Relaxed structures from a DFT study of As on Si's site at the antiphase boundary on (110) in SiC (F-43m)

They can include metastable forms and reference structures, such as a clean host or a free molecule. Learned potentials proposed many of the starting structures, and made any amorphous part.

A guest at one site (AsC176Si175, charge +1), relaxed in r2SCAN:
352
Lattice="6.1609 -8.7129 0 6.1609 8.7129 0 0 0 34.0665" pbc="T T T"
Si 4.592 -6.344 0.671
As 7.701 -6.331 0.671
C 6.128 -5.216 0.678
Si 1.54 -1.979 0.671
Si 4.625 -1.975 0.672
Si 7.701 -1.971 0.672
Si 10.777 -1.975 0.672
C 3.081 -0.884 0.679
C 6.161 -0.884 0.678
C 9.241 -0.884 0.678
Si 4.649 2.369 0.671
Si 7.701 2.38 0.671
C 3.114 3.497 0.679
C 6.163 3.476 0.678
C 9.239 3.476 0.678
C 6.161 7.829 0.679
Si 6.137 -8.525 2.231
Si 3.078 -4.15 2.229
Si 6.156 -4.13 2.25
Si 9.246 -4.13 2.25
C 4.618 -3.059 2.207
C 7.701 -3.06 2.208
Si 3.104 0.188 2.231
Si 6.166 0.204 2.227
Si 9.236 0.204 2.227
C 1.54 1.274 2.241
C 4.622 1.296 2.207
C 7.701 1.296 2.207
C 10.78 1.296 2.207
Si 6.163 4.563 2.228
C 4.623 5.653 2.207
C 7.701 5.653 2.206
Si 4.616 -6.329 3.749
Si 1.54 -1.976 3.746
Si 4.622 -1.972 3.749
Si 10.78 -1.972 3.749
Si 4.625 2.384 3.749
Si 7.701 2.384 3.746
Si 7.701 -6.315 3.774
C 6.16 -5.24 3.778
Si 7.701 -1.968 3.751
C 3.079 -0.886 3.779
C 6.16 -0.884 3.777
C 9.242 -0.884 3.777
C 3.081 3.473 3.778
C 6.161 3.472 3.776
C 9.241 3.472 3.776
C 6.162 7.827 3.779
Si 6.158 -8.502 5.339
Si 3.08 -4.145 5.336
Si 6.16 -4.141 5.342
Si 9.242 -4.141 5.342
C 4.62 -3.063 5.255
C 7.701 -3.063 5.256
Si 3.083 0.211 5.338
Si 6.162 0.212 5.336
Si 9.24 0.212 5.336
C 1.54 1.29 5.257
C 4.62 1.293 5.255
C 7.701 1.294 5.254
C 10.782 1.293 5.255
Si 6.162 4.568 5.336
C 4.621 5.65 5.255
C 7.701 5.65 5.255
Si 4.62 -6.338 6.786
Si 7.701 -6.337 6.79
Si 1.54 -1.983 6.786
Si 4.621 -1.982 6.787
Si 7.701 -1.981 6.787
Si 10.781 -1.982 6.787
Si 4.622 2.374 6.786
Si 7.701 2.374 6.785
C 6.16 -5.244 6.911
C 3.08 -0.888 6.91
C 6.161 -0.887 6.91
C 9.242 -0.887 6.91
C 3.081 3.469 6.911
C 6.161 3.469 6.91
C 9.241 3.469 6.91
C 6.161 7.825 6.91
C 6.161 -4.556 8.396
C 3.081 -0.2 8.396
C 6.161 -0.2 8.396
C 9.241 -0.2 8.396
C 3.08 4.157 8.397
C 6.161 4.156 8.396
C 9.241 4.156 8.396
C 6.161 8.513 8.396
Si 4.62 -3.464 8.532
Si 7.701 -3.464 8.533
Si 1.54 0.891 8.533
Si 4.621 0.892 8.532
Si 7.701 0.892 8.532
Si 10.781 0.892 8.532
Si 4.621 5.248 8.532
Si 7.701 5.248 8.532
Si 6.161 -5.657 9.982
Si 3.081 -1.301 9.981
Si 6.161 -1.301 9.981
Si 9.241 -1.301 9.981
Si 3.081 3.056 9.982
Si 6.161 3.056 9.981
Si 9.241 3.056 9.981
Si 6.161 7.412 9.981
C 4.621 -2.382 10.051
C 7.701 -2.382 10.051
C 1.54 1.974 10.05
C 4.621 1.974 10.051
C 7.701 1.974 10.051
C 10.782 1.974 10.051
C 4.621 6.331 10.051
C 7.701 6.331 10.05
C 6.161 -4.56 11.528
C 3.08 -0.204 11.528
C 6.161 -0.204 11.528
C 9.241 -0.204 11.528
C 3.08 4.153 11.528
C 6.161 4.152 11.528
C 9.241 4.152 11.528
C 6.161 8.509 11.528
Si 4.621 -3.474 11.568
Si 7.701 -3.474 11.568
Si 1.54 0.882 11.568
Si 4.621 0.883 11.568
Si 7.701 0.883 11.568
Si 10.782 0.883 11.568
Si 4.621 5.239 11.568
Si 7.701 5.239 11.568
Si 6.161 -5.654 13.084
C 4.621 -2.385 13.097
C 7.701 -2.385 13.097
Si 3.08 -1.298 13.083
Si 6.161 -1.297 13.083
Si 9.241 -1.297 13.083
C 1.54 1.972 13.097
C 4.621 1.972 13.097
C 7.701 1.972 13.097
C 10.782 1.972 13.097
Si 3.08 3.059 13.083
Si 6.161 3.059 13.083
Si 9.241 3.059 13.083
C 4.621 6.328 13.097
C 7.701 6.328 13.097
Si 6.161 7.415 13.083
C 6.161 -4.562 14.624
Si 4.621 -3.473 14.633
Si 7.701 -3.473 14.633
C 3.08 -0.206 14.624
C 6.161 -0.206 14.624
C 9.241 -0.206 14.624
Si 1.54 0.883 14.633
Si 4.621 0.883 14.633
Si 7.701 0.883 14.633
Si 10.782 0.883 14.633
C 3.08 4.151 14.624
C 6.161 4.151 14.624
C 9.241 4.151 14.624
Si 4.621 5.24 14.633
Si 7.701 5.24 14.633
C 6.161 8.507 14.624
Si 6.161 -5.653 16.169
C 4.621 -2.385 16.168
C 7.701 -2.385 16.168
Si 3.08 -1.296 16.169
Si 6.161 -1.296 16.169
Si 9.241 -1.296 16.169
C 1.54 1.972 16.168
C 4.621 1.972 16.168
C 7.701 1.972 16.168
C 10.782 1.972 16.168
Si 3.08 3.06 16.169
Si 6.161 3.06 16.169
Si 9.241 3.06 16.169
C 4.621 6.328 16.168
C 7.701 6.328 16.168
Si 6.161 7.416 16.169
C 6.161 -4.562 17.712
Si 4.621 -3.473 17.705
Si 7.701 -3.473 17.705
C 3.08 -0.206 17.712
C 6.161 -0.206 17.712
C 9.241 -0.206 17.712
Si 1.54 0.883 17.705
Si 4.621 0.883 17.705
Si 7.701 0.883 17.705
Si 10.782 0.883 17.705
C 3.08 4.151 17.712
C 6.161 4.151 17.712
C 9.241 4.151 17.712
Si 4.621 5.24 17.705
Si 7.701 5.24 17.705
C 6.161 8.507 17.712
C 4.621 -2.385 19.239
C 7.701 -2.385 19.239
C 1.54 1.972 19.239
C 4.621 1.972 19.239
C 7.701 1.972 19.239
C 10.782 1.972 19.239
C 4.621 6.328 19.239
C 7.701 6.328 19.239
Si 6.161 -5.654 19.254
Si 3.08 -1.297 19.254
Si 6.161 -1.297 19.254
Si 9.241 -1.297 19.254
Si 3.08 3.059 19.254
Si 6.161 3.059 19.254
Si 9.241 3.059 19.254
Si 6.161 7.415 19.254
C 6.161 -4.56 20.807
Si 4.621 -3.474 20.77
Si 7.701 -3.474 20.77
C 3.08 -0.204 20.808
C 6.161 -0.204 20.807
C 9.241 -0.204 20.808
Si 1.54 0.882 20.77
Si 4.621 0.882 20.77
Si 7.701 0.882 20.77
Si 10.782 0.882 20.77
C 3.08 4.152 20.807
C 6.161 4.152 20.808
C 9.241 4.152 20.808
Si 4.621 5.239 20.77
Si 7.701 5.239 20.77
C 6.161 8.509 20.808
C 4.621 -2.382 22.285
C 7.701 -2.382 22.285
C 1.54 1.974 22.285
C 4.621 1.974 22.285
C 7.701 1.974 22.285
C 10.782 1.974 22.285
C 4.621 6.331 22.285
C 7.701 6.331 22.285
Si 6.161 -5.657 22.356
Si 3.08 -1.301 22.356
Si 6.161 -1.301 22.356
Si 9.241 -1.301 22.356
Si 3.08 3.056 22.356
Si 6.161 3.056 22.356
Si 9.241 3.056 22.356
Si 6.161 7.412 22.356
Si 4.621 -3.464 23.805
Si 7.701 -3.464 23.805
Si 1.54 0.892 23.805
Si 4.621 0.892 23.805
Si 7.701 0.893 23.805
Si 10.782 0.892 23.805
Si 4.621 5.249 23.805
Si 7.701 5.249 23.805
C 6.161 -4.556 23.939
C 3.08 -0.2 23.939
C 6.161 -0.2 23.939
C 9.241 -0.2 23.939
C 3.08 4.156 23.939
C 6.161 4.156 23.94
C 9.241 4.156 23.939
C 6.161 8.513 23.939
C 6.161 -5.244 25.425
C 3.08 -0.887 25.425
C 6.161 -0.887 25.425
C 9.241 -0.887 25.425
C 3.08 3.469 25.425
C 6.161 3.469 25.426
C 9.241 3.469 25.426
C 6.161 7.826 25.425
Si 7.701 -6.338 25.55
Si 4.62 -6.338 25.551
Si 1.54 -1.981 25.551
Si 4.621 -1.981 25.551
Si 7.701 -1.981 25.55
Si 10.781 -1.981 25.551
Si 4.621 2.375 25.551
Si 7.701 2.375 25.551
Si 6.16 -8.5 26.999
Si 3.08 -4.144 27
Si 6.161 -4.143 26.998
Si 9.241 -4.143 26.998
Si 3.081 0.212 26.999
Si 6.161 0.213 27
Si 9.241 0.213 27
Si 6.161 4.569 27
C 4.621 -3.063 27.08
C 7.701 -3.063 27.08
C 1.54 1.293 27.079
C 4.621 1.294 27.08
C 7.701 1.294 27.08
C 10.782 1.294 27.08
C 4.621 5.65 27.08
C 7.701 5.65 27.081
Si 4.62 -6.327 28.587
Si 7.701 -6.326 28.583
C 6.161 -5.241 28.557
Si 1.54 -1.971 28.588
Si 4.621 -1.971 28.586
Si 7.701 -1.97 28.586
Si 10.781 -1.971 28.586
C 3.08 -0.884 28.558
C 6.161 -0.884 28.558
C 9.242 -0.884 28.558
Si 4.622 2.386 28.587
Si 7.701 2.385 28.588
C 3.081 3.472 28.557
C 6.161 3.472 28.558
C 9.241 3.472 28.558
C 6.161 7.829 28.558
Si 6.158 -8.505 30.101
Si 3.08 -4.149 30.104
Si 6.16 -4.145 30.098
Si 9.242 -4.145 30.098
C 4.62 -3.06 30.126
C 7.701 -3.06 30.126
Si 3.083 0.208 30.101
Si 6.162 0.209 30.103
Si 9.24 0.209 30.103
C 1.54 1.294 30.124
C 4.621 1.296 30.127
C 7.701 1.296 30.127
C 10.782 1.296 30.127
Si 6.162 4.564 30.104
C 4.621 5.652 30.126
C 7.701 5.652 30.127
Si 7.701 -6.317 31.629
Si 4.616 -6.33 31.654
C 6.16 -5.239 31.654
Si 1.54 -1.978 31.656
Si 4.622 -1.973 31.653
Si 7.701 -1.969 31.652
Si 10.78 -1.973 31.653
C 3.079 -0.885 31.652
C 6.16 -0.883 31.655
C 9.242 -0.883 31.655
Si 4.625 2.383 31.654
Si 7.701 2.383 31.656
C 3.081 3.474 31.654
C 6.161 3.474 31.655
C 9.241 3.474 31.655
C 6.162 7.828 31.652
Si 6.137 -8.527 33.192
Si 3.078 -4.151 33.195
Si 6.156 -4.131 33.174
Si 9.246 -4.131 33.174
C 4.618 -3.059 33.2
C 7.701 -3.06 33.199
Si 3.104 0.186 33.192
Si 6.166 0.203 33.196
Si 9.236 0.203 33.196
C 1.54 1.272 33.166
C 4.622 1.295 33.199
C 7.701 1.296 33.2
C 10.78 1.295 33.199
Si 6.163 4.561 33.195
C 4.624 5.654 33.2
C 7.701 5.652 33.2

A guest at one site (AsC176Si175, charge +1), relaxed in r2SCAN:
352
Lattice="6.1609 -8.7129 0 6.1609 8.7129 0 0 0 34.0665" pbc="T T T"
Si 4.621 -6.328 0.671
Si 7.701 -6.328 0.671
C 6.161 -5.239 0.679
Si 1.54 -1.972 0.671
Si 4.621 -1.972 0.671
Si 7.701 -1.972 0.671
Si 10.782 -1.972 0.671
C 3.081 -0.883 0.679
C 6.161 -0.883 0.679
C 9.242 -0.883 0.679
Si 4.621 2.384 0.671
Si 7.701 2.384 0.671
C 3.081 3.473 0.679
C 6.161 3.473 0.679
C 9.242 3.473 0.679
C 6.161 7.83 0.679
Si 6.161 -8.504 2.22
Si 3.081 -4.148 2.22
Si 6.161 -4.148 2.22
Si 9.242 -4.148 2.22
C 4.621 -3.06 2.206
C 7.701 -3.06 2.206
Si 3.081 0.209 2.22
Si 6.161 0.209 2.22
Si 9.242 0.209 2.22
C 1.54 1.296 2.206
C 4.621 1.296 2.206
C 7.701 1.296 2.206
C 10.782 1.296 2.206
Si 6.161 4.565 2.22
C 4.621 5.652 2.206
C 7.701 5.652 2.206
Si 4.621 -6.328 3.736
Si 7.701 -6.328 3.736
Si 1.54 -1.971 3.736
Si 4.621 -1.971 3.736
Si 7.701 -1.971 3.736
Si 10.782 -1.971 3.736
Si 4.621 2.385 3.736
Si 7.701 2.385 3.736
C 6.161 -5.241 3.775
C 3.081 -0.885 3.775
C 6.161 -0.885 3.775
C 9.242 -0.885 3.775
C 3.081 3.472 3.775
C 6.161 3.472 3.775
C 9.242 3.472 3.775
C 6.161 7.828 3.774
Si 6.161 -8.501 5.322
Si 3.081 -4.145 5.322
Si 6.161 -4.144 5.322
Si 9.242 -4.145 5.322
C 4.621 -3.063 5.252
C 7.701 -3.063 5.252
Si 3.081 0.212 5.322
Si 6.161 0.212 5.322
Si 9.242 0.212 5.322
C 1.54 1.293 5.252
C 4.621 1.293 5.252
C 7.701 1.293 5.252
C 10.782 1.293 5.252
Si 6.161 4.568 5.322
C 4.621 5.65 5.252
C 7.701 5.65 5.252
Si 4.621 -6.337 6.771
Si 7.702 -6.337 6.771
Si 1.54 -1.981 6.771
Si 4.621 -1.981 6.771
Si 7.701 -1.981 6.771
Si 10.782 -1.981 6.771
Si 4.621 2.375 6.771
Si 7.701 2.375 6.771
C 6.161 -5.245 6.906
C 3.081 -0.889 6.906
C 6.161 -0.889 6.907
C 9.242 -0.889 6.906
C 3.081 3.468 6.906
C 6.161 3.468 6.906
C 9.242 3.468 6.906
C 6.161 7.824 6.906
C 6.161 -4.557 8.392
C 3.081 -0.202 8.392
C 6.161 -0.202 8.393
C 9.241 -0.202 8.392
C 3.081 4.155 8.393
C 6.161 4.155 8.393
C 9.242 4.155 8.393
C 6.161 8.511 8.392
Si 4.62 -3.463 8.516
Si 7.702 -3.463 8.516
Si 1.541 0.892 8.516
Si 4.621 0.893 8.517
Si 7.701 0.893 8.517
Si 10.782 0.892 8.516
Si 4.621 5.249 8.517
Si 7.701 5.249 8.517
Si 6.161 -5.659 9.962
C 4.621 -2.382 10.047
C 7.701 -2.382 10.047
Si 3.08 -1.302 9.965
Si 6.161 -1.301 9.966
Si 9.242 -1.302 9.965
C 1.54 1.975 10.047
C 4.621 1.974 10.047
C 7.701 1.974 10.047
C 10.782 1.975 10.047
Si 3.082 3.055 9.966
Si 6.161 3.056 9.967
Si 9.241 3.055 9.966
C 4.621 6.33 10.047
C 7.702 6.33 10.047
Si 6.161 7.41 9.965
C 6.161 -4.559 11.523
C 3.081 -0.205 11.525
C 6.161 -0.204 11.526
C 9.241 -0.205 11.525
Si 1.541 0.879 11.549
Si 10.781 0.879 11.549
C 3.081 4.152 11.526
C 6.161 4.152 11.526
C 9.242 4.152 11.526
C 6.161 8.508 11.524
Si 4.618 -3.474 11.552
Si 7.704 -3.474 11.552
Si 4.622 0.883 11.555
Si 7.701 0.883 11.555
Si 4.622 5.239 11.554
Si 7.7 5.239 11.554
Si 6.161 -5.666 13.045
C 4.622 -2.383 13.092
C 7.7 -2.383 13.092
Si 3.079 -1.296 13.069
Si 6.161 -1.292 13.072
Si 9.243 -1.296 13.069
C 1.541 1.972 13.094
C 4.621 1.972 13.095
C 7.701 1.972 13.095
C 10.781 1.972 13.094
Si 3.085 3.06 13.07
Si 6.161 3.061 13.073
Si 9.238 3.06 13.07
C 4.621 6.328 13.094
C 7.702 6.328 13.094
Si 6.161 7.413 13.068
C 6.161 -4.538 14.59
Si 4.597 -3.452 14.623
Si 7.725 -3.452 14.623
C 3.084 -0.207 14.623
C 6.161 -0.206 14.623
C 9.239 -0.207 14.623
Si 1.545 0.866 14.604
Si 4.623 0.886 14.625
Si 7.699 0.886 14.625
Si 10.777 0.866 14.604
C 3.082 4.151 14.623
C 6.161 4.15 14.623
C 9.24 4.151 14.623
Si 4.626 5.244 14.626
Si 7.696 5.244 14.626
C 6.161 8.506 14.622
As 6.161 -5.651 16.168
C 4.621 -2.383 16.168
C 7.702 -2.383 16.168
Si 3.076 -1.293 16.168
Si 6.161 -1.289 16.168
Si 9.246 -1.293 16.168
C 1.574 1.948 16.168
C 10.749 1.948 16.168
C 4.623 1.969 16.168
C 7.699 1.969 16.168
Si 3.109 3.075 16.168
Si 6.161 3.064 16.168
Si 9.213 3.075 16.168
C 4.621 6.329 16.168
C 7.701 6.329 16.168
Si 6.161 7.415 16.168
C 6.161 -4.538 17.746
Si 4.597 -3.452 17.713
Si 7.725 -3.452 17.713
C 3.084 -0.207 17.713
C 6.161 -0.206 17.713
C 9.239 -0.207 17.713
Si 1.545 0.866 17.732
Si 4.624 0.886 17.711
Si 7.699 0.886 17.711
Si 10.777 0.866 17.732
C 3.082 4.151 17.713
C 6.161 4.15 17.713
C 9.24 4.151 17.713
Si 4.626 5.244 17.71
Si 7.696 5.244 17.71
C 6.161 8.506 17.714
C 4.622 -2.383 19.244
C 7.7 -2.383 19.244
C 1.541 1.971 19.242
C 4.621 1.972 19.241
C 7.701 1.972 19.241
C 10.781 1.971 19.242
C 4.621 6.328 19.242
C 7.702 6.328 19.242
Si 6.161 -5.666 19.291
Si 3.079 -1.296 19.267
Si 6.161 -1.292 19.264
Si 9.243 -1.296 19.267
Si 3.085 3.06 19.266
Si 6.161 3.061 19.263
Si 9.238 3.06 19.266
Si 6.161 7.413 19.268
C 6.161 -4.559 20.813
Si 4.618 -3.474 20.784
Si 7.704 -3.474 20.784
C 3.081 -0.205 20.811
C 6.161 -0.204 20.81
C 9.241 -0.205 20.811
Si 1.541 0.879 20.787
Si 4.622 0.883 20.781
Si 7.701 0.883 20.781
Si 10.781 0.879 20.787
C 3.081 4.152 20.81
C 6.161 4.152 20.81
C 9.242 4.152 20.81
Si 4.622 5.238 20.782
Si 7.7 5.238 20.782
C 6.161 8.508 20.812
C 4.621 -2.382 22.289
C 7.701 -2.382 22.289
C 1.541 1.974 22.289
C 4.621 1.974 22.288
C 7.701 1.974 22.288
C 10.782 1.974 22.289
C 4.621 6.33 22.289
C 7.702 6.33 22.289
Si 6.161 -5.659 22.374
Si 3.081 -1.302 22.371
Si 6.161 -1.301 22.369
Si 9.242 -1.302 22.371
Si 3.082 3.055 22.37
Si 6.161 3.055 22.369
Si 9.241 3.055 22.37
Si 6.161 7.41 22.371
Si 4.621 -3.464 23.819
Si 7.702 -3.464 23.819
Si 1.541 0.892 23.82
Si 4.621 0.893 23.819
Si 7.701 0.893 23.819
Si 10.782 0.892 23.82
Si 4.621 5.249 23.819
Si 7.701 5.249 23.819
C 6.161 -4.558 23.944
C 3.081 -0.202 23.944
C 6.161 -0.202 23.943
C 9.241 -0.202 23.944
C 3.081 4.155 23.943
C 6.161 4.155 23.943
C 9.242 4.155 23.943
C 6.161 8.511 23.944
C 6.161 -5.245 25.43
C 3.081 -0.889 25.43
C 6.161 -0.889 25.429
C 9.242 -0.889 25.43
C 3.081 3.468 25.429
C 6.161 3.468 25.429
C 9.242 3.468 25.429
C 6.161 7.824 25.43
Si 4.621 -6.337 25.565
Si 7.702 -6.337 25.565
Si 1.541 -1.981 25.565
Si 4.621 -1.981 25.565
Si 7.701 -1.981 25.565
Si 10.782 -1.981 25.565
Si 4.621 2.375 25.564
Si 7.701 2.375 25.564
Si 6.161 -8.501 27.014
Si 3.081 -4.145 27.014
Si 6.161 -4.144 27.014
Si 9.242 -4.145 27.014
Si 3.081 0.212 27.014
Si 6.161 0.212 27.014
Si 9.242 0.212 27.014
Si 6.161 4.568 27.014
C 4.621 -3.063 27.084
C 7.701 -3.063 27.084
C 1.541 1.293 27.084
C 4.621 1.293 27.084
C 7.701 1.293 27.084
C 10.782 1.293 27.084
C 4.621 5.65 27.084
C 7.701 5.65 27.084
Si 4.621 -6.328 28.6
Si 7.701 -6.328 28.6
C 6.161 -5.241 28.561
Si 1.541 -1.971 28.6
Si 4.621 -1.971 28.6
Si 7.701 -1.971 28.6
Si 10.782 -1.971 28.6
C 3.081 -0.885 28.561
C 6.161 -0.885 28.561
C 9.242 -0.885 28.561
Si 4.621 2.385 28.6
Si 7.701 2.385 28.6
C 3.081 3.472 28.561
C 6.161 3.471 28.561
C 9.242 3.472 28.561
C 6.161 7.828 28.561
Si 6.161 -8.504 30.116
Si 3.081 -4.148 30.116
Si 6.161 -4.148 30.116
Si 9.242 -4.148 30.116
C 4.621 -3.06 30.13
C 7.701 -3.06 30.13
Si 3.081 0.209 30.116
Si 6.161 0.209 30.116
Si 9.242 0.209 30.116
C 1.541 1.296 30.13
C 4.621 1.296 30.13
C 7.701 1.296 30.13
C 10.782 1.296 30.13
Si 6.161 4.565 30.116
C 4.621 5.652 30.13
C 7.701 5.652 30.13
Si 4.621 -6.328 31.665
Si 7.701 -6.328 31.665
C 6.161 -5.239 31.657
Si 1.541 -1.972 31.665
Si 4.621 -1.972 31.665
Si 7.701 -1.972 31.665
Si 10.782 -1.972 31.665
C 3.081 -0.883 31.657
C 6.161 -0.883 31.657
C 9.242 -0.883 31.657
Si 4.621 2.384 31.665
Si 7.701 2.384 31.665
C 3.081 3.473 31.657
C 6.161 3.473 31.657
C 9.242 3.473 31.657
C 6.161 7.83 31.657
Si 6.161 -8.505 33.201
Si 3.081 -4.149 33.201
Si 6.161 -4.149 33.201
Si 9.242 -4.149 33.201
C 4.621 -3.061 33.201
C 7.701 -3.061 33.201
Si 3.081 0.208 33.201
Si 6.161 0.208 33.201
Si 9.242 0.208 33.201
C 1.541 1.296 33.201
C 4.621 1.296 33.201
C 7.701 1.296 33.201
C 10.782 1.296 33.201
Si 6.161 4.564 33.201
C 4.621 5.652 33.201
C 7.701 5.652 33.201
